Relaxed surfaces of LiPt3 (Pm-3m)

Miller indices refer to the conventional cell with roughly a = 3.9 Å. A slab's termination, or an adsorbate's site, needn't be the most stable one. Unless it was free, the lattice is the bulk crystal's, which may come from another functional.

A (111) slab (7 Li and 21 Pt atoms), relaxed in r2SCAN:
28
Lattice="5.4447 0 0 2.7223 4.7152 0 0 0 27.5567" pbc="T T F"
Li 0 0 6.944
Pt 4.106 2.371 7.169
Pt 6.783 2.371 7.169
Pt 5.445 4.689 7.169
Li 5.445 3.143 9.346
Pt 1.357 0.783 9.365
Pt 4.088 0.783 9.365
Pt 2.722 3.149 9.365
Li 2.722 1.572 11.566
Pt 5.445 1.577 11.555
Pt 4.088 3.927 11.555
Pt 6.802 3.927 11.555
Li 0 0 13.778
Pt 2.722 0 13.778
Pt 1.361 2.358 13.778
Pt 4.084 2.358 13.778
Pt 1.365 0.788 16.001
Pt 4.079 0.788 16.001
Pt 2.722 3.139 16.001
Li 5.445 3.143 15.99
Li 2.722 1.572 18.211
Pt 5.445 1.566 18.192
Pt 4.079 3.932 18.192
Pt 6.81 3.932 18.192
Pt 2.722 0.026 20.388
Pt 1.384 2.345 20.388
Pt 4.061 2.345 20.388
Li 0 0 20.613

A (221) slab (8 Li and 24 Pt atoms), relaxed in r2SCAN with the first 12 atoms held:
32
Lattice="5.4447 0 0 2.7223 8.167 0 0 0 23.8449" pbc="T T F"
Li 2.722 6.352 10.318
Pt 5.445 6.352 10.318
Pt 1.361 4.084 10.96
Pt 4.084 4.084 10.96
Pt 2.722 1.815 11.602
Li 5.445 1.815 11.602
Pt 4.084 7.713 12.243
Pt 6.806 7.713 12.243
Pt 2.722 5.445 12.885
Li 5.445 5.445 12.885
Pt 1.361 3.176 13.527
Pt 4.084 3.176 13.527
Pt 1.392 1.279 7.258
Pt 4.053 1.279 7.258
Li 5.445 7.16 7.58
Pt 2.722 7.198 7.809
Pt 4.054 5.036 8.42
Pt 6.835 5.036 8.42
Li 2.722 2.762 9.003
Pt 5.445 2.798 8.996
Pt 1.359 0.463 9.741
Pt 4.085 0.463 9.741
Li 2.722 0.919 14.119
Pt 5.445 0.869 14.131
Pt 4.097 6.751 14.824
Pt 6.793 6.751 14.824
Pt 5.445 4.54 15.466
Li 2.722 4.598 15.624
Pt 1.372 2.289 16.038
Pt 4.072 2.289 16.038
Pt 2.722 0.089 16.515
Li 2.722 8.154 16.737

A (211) slab (14 Li and 42 Pt atoms), relaxed in r2SCAN:
56
Lattice="5.4447 0 0 0 13.3367 0 0 0 25.2222" pbc="T T F"
Li 0 0.06 7.198
Pt 2.722 0.225 7.242
Pt 1.335 2.335 7.988
Pt 4.11 2.335 7.988
Pt 1.354 8.898 8.034
Pt 4.091 8.898 8.034
Li 2.722 4.598 8.439
Li 2.722 11.127 8.594
Pt 0 4.442 8.712
Pt 0 11.042 8.727
Pt 1.36 6.672 9.462
Pt 4.085 6.672 9.462
Pt 1.356 13.285 9.51
Pt 4.089 13.285 9.51
Li 0 2.203 10.279
Pt 2.722 2.203 10.309
Li 0 8.881 10.303
Pt 2.722 8.881 10.308
Pt 1.375 4.45 11.024
Pt 4.07 4.45 11.024
Pt 1.368 11.114 11.084
Pt 4.076 11.114 11.084
Pt 0 6.653 11.829
Li 2.722 6.661 11.796
Li 2.722 0.002 11.861
Pt 0 13.322 11.855
Pt 1.361 2.223 12.611
Pt 4.084 2.223 12.611
Pt 1.361 8.891 12.611
Pt 4.084 8.891 12.611
Li 0 4.444 13.361
Pt 2.722 4.46 13.368
Li 0 11.121 13.426
Pt 2.722 11.129 13.393
Pt 1.354 6.669 14.138
Pt 4.091 6.669 14.138
Pt 1.348 13.332 14.198
Pt 4.097 13.332 14.198
Pt 0 2.243 14.913
Li 2.722 2.243 14.944
Pt 0 8.902 14.915
Li 2.722 8.901 14.919
Pt 1.367 4.497 15.712
Pt 4.078 4.497 15.712
Pt 1.362 11.111 15.761
Pt 4.082 11.111 15.761
Pt 2.722 0.004 16.511
Pt 2.722 6.74 16.496
Li 0 6.655 16.628
Li 0 13.184 16.783
Pt 1.388 2.111 17.234
Pt 4.057 2.111 17.234
Pt 1.369 8.884 17.188
Pt 4.076 8.884 17.188
Pt 0 4.221 17.98
Li 2.722 4.385 18.024

A (221) slab (16 Li and 48 Pt atoms), relaxed in r2SCAN:
64
Lattice="5.4447 0 0 0 16.3341 0 0 0 24.4866" pbc="T T F"
Pt 1.393 1.234 7.259
Pt 4.051 1.234 7.259
Li 2.722 15.303 7.632
Li 0 7.267 7.738
Pt 0 15.319 7.827
Pt 2.722 7.19 7.949
Pt 1.383 5.005 8.456
Pt 4.061 5.005 8.456
Pt 1.348 13.169 8.47
Pt 4.097 13.169 8.47
Li 0 10.855 8.867
Li 2.722 2.737 9.011
Pt 0 2.784 8.982
Pt 2.722 10.899 9.084
Pt 1.357 0.455 9.748
Pt 4.088 0.455 9.748
Pt 1.373 8.673 9.656
Pt 4.072 8.673 9.656
Li 2.722 6.348 10.371
Pt 0 6.39 10.36
Li 0 14.508 10.355
Pt 2.722 14.524 10.394
Pt 1.351 4.082 10.988
Pt 4.094 4.082 10.988
Pt 1.359 12.257 10.998
Pt 4.085 12.257 10.998
Li 0 1.831 11.586
Pt 2.722 1.83 11.603
Pt 0 9.991 11.57
Li 2.722 9.993 11.587
Pt 1.355 7.713 12.239
Pt 4.089 7.713 12.239
Pt 1.355 15.88 12.247
Pt 4.089 15.88 12.247
Li 0 5.428 12.9
Pt 2.722 5.429 12.884
Pt 0 13.602 12.917
Li 2.722 13.601 12.9
Pt 1.351 3.178 13.499
Pt 4.094 3.178 13.499
Pt 1.359 11.336 13.488
Pt 4.085 11.336 13.488
Pt 0 0.87 14.127
Li 2.722 0.912 14.116
Li 0 9.086 14.131
Pt 2.722 9.07 14.093
Pt 1.357 6.804 14.739
Pt 4.088 6.804 14.739
Pt 1.373 14.921 14.831
Pt 4.072 14.921 14.831
Pt 2.722 12.695 15.403
Pt 0 4.476 15.505
Li 2.722 4.523 15.476
Li 0 12.739 15.62
Pt 1.383 2.255 16.031
Pt 4.061 2.255 16.031
Pt 1.348 10.425 16.017
Pt 4.097 10.425 16.017
Pt 2.722 0.07 16.538
Pt 0 8.274 16.659
Li 0 16.327 16.749
Li 2.722 8.29 16.854
Pt 1.393 6.026 17.228
Pt 4.051 6.026 17.228

A (211) slab (7 Li and 21 Pt atoms), relaxed in r2SCAN with the first 12 atoms held:
28
Lattice="5.4447 0 0 0 6.6684 0 0 0 24.4363" pbc="T T F"
Pt 1.361 2.223 10.253
Pt 4.084 2.223 10.253
Li 0 4.446 11.039
Pt 2.722 4.446 11.039
Pt 1.361 0 11.825
Pt 4.084 0 11.825
Pt 0 2.223 12.611
Li 2.722 2.223 12.611
Pt 1.361 4.446 13.397
Pt 4.084 4.446 13.397
Li 0 0 14.183
Pt 2.722 0 14.183
Pt 1.372 0.035 7.266
Pt 4.073 0.035 7.266
Li 0 2.303 7.727
Pt 2.722 2.202 7.936
Pt 1.362 4.432 8.665
Pt 4.083 4.432 8.665
Pt 0 6.636 9.528
Li 2.722 6.663 9.506
Pt 1.351 2.26 14.948
Pt 4.093 2.26 14.948
Pt 0 4.513 15.757
Li 2.722 4.408 15.871
Pt 1.333 6.605 16.509
Pt 4.112 6.605 16.509
Pt 2.722 2.053 17.23
Li 0 2.207 17.283

A (210) slab (14 Li and 42 Pt atoms), relaxed in r2SCAN:
56
Lattice="7.6999 0 0 0 8.6088 0 0 0 26.2723" pbc="T T F"
Pt 0.004 2.491 7.324
Pt 1.931 7.038 7.271
Li 3.85 5.148 7.937
Li 7.681 5.158 7.919
Pt 1.949 0.917 8.083
Pt 5.801 0.909 8.108
Pt 3.931 7.821 8.788
Pt 1.901 3.392 8.874
Pt 5.814 3.431 8.856
Pt 7.643 7.744 8.874
Pt 5.767 6.028 9.641
Li 3.865 1.754 9.689
Pt 1.913 6.011 9.681
Li 0 1.701 9.796
Pt 3.854 4.288 10.479
Pt 7.689 4.306 10.596
Pt 1.923 8.601 10.603
Pt 5.77 8.575 10.59
Li 3.845 6.877 11.368
Li 7.691 6.876 11.411
Pt 1.926 2.581 11.462
Pt 5.77 2.573 11.47
Pt 1.923 5.179 12.248
Pt 3.849 0.848 12.279
Pt 7.687 0.849 12.319
Pt 5.759 5.153 12.263
Li 3.845 3.446 13.112
Pt 5.768 7.737 13.134
Pt 1.918 7.759 13.138
Li 7.695 3.441 13.16
Pt 1.909 1.734 14.01
Pt 5.773 1.708 14.025
Pt -0.001 6.039 13.993
Pt 3.837 6.038 13.954
Pt 1.92 4.314 14.802
Pt 5.776 4.306 14.81
Li 3.841 0.011 14.861
Li 7.695 0.01 14.904
Pt 3.839 2.581 15.676
Pt 1.92 6.921 15.682
Pt 5.773 6.895 15.669
Pt 0.004 2.6 15.793
Li 3.85 5.186 16.477
Pt 1.917 0.859 16.631
Pt 5.763 0.876 16.591
Li 0.015 5.133 16.583
Pt 1.964 3.456 17.416
Pt 5.751 3.495 17.398
Pt 3.793 7.752 17.398
Pt 0.081 7.675 17.485
Pt 1.951 5.978 18.165
Pt 5.799 5.97 18.19
Li 0 1.739 18.335
Li 3.831 1.729 18.353
Pt 3.854 4.396 18.948
Pt 5.781 8.458 19.001

A (110) slab (12 Li and 36 Pt atoms), relaxed in r2SCAN:
48
Lattice="5.4447 0 0 0 7.6999 0 0 0 30.5541" pbc="T T F"
Pt 1.337 5.775 7.281
Pt 4.107 5.775 7.281
Li 0 0.115 8.37
Li 0 3.735 8.37
Pt 2.722 0.039 8.53
Pt 2.722 3.811 8.53
Pt 1.373 1.925 9.783
Pt 4.072 1.925 9.783
Pt 1.354 5.775 9.907
Pt 4.091 5.775 9.907
Pt 0 0.019 11.185
Li 2.722 0.011 11.201
Pt 0 3.831 11.185
Li 2.722 3.839 11.201
Pt 1.359 1.925 12.549
Pt 4.086 1.925 12.549
Pt 1.363 5.775 12.574
Pt 4.082 5.775 12.574
Pt 2.722 0.003 13.916
Pt 2.722 3.847 13.916
Li 0 3.851 13.907
Li 0 7.699 13.907
Pt 1.359 1.925 15.268
Pt 4.085 1.925 15.268
Pt 1.363 5.775 15.286
Pt 4.082 5.775 15.286
Li 2.722 0.001 16.647
Li 2.722 3.849 16.647
Pt 0 3.853 16.638
Pt 0 7.697 16.638
Pt 1.359 1.925 17.98
Pt 4.085 1.925 17.98
Pt 1.364 5.775 18.005
Pt 4.081 5.775 18.005
Li 0 3.861 19.353
Pt 2.722 3.869 19.369
Li 0 7.689 19.353
Pt 2.722 7.681 19.369
Pt 1.369 1.925 20.647
Pt 4.076 1.925 20.647
Pt 1.35 5.775 20.771
Pt 4.095 5.775 20.771
Pt 0 3.889 22.024
Pt 0 7.661 22.024
Li 2.722 3.965 22.184
Li 2.722 7.585 22.184
Pt 1.385 1.925 23.273
Pt 4.06 1.925 23.273
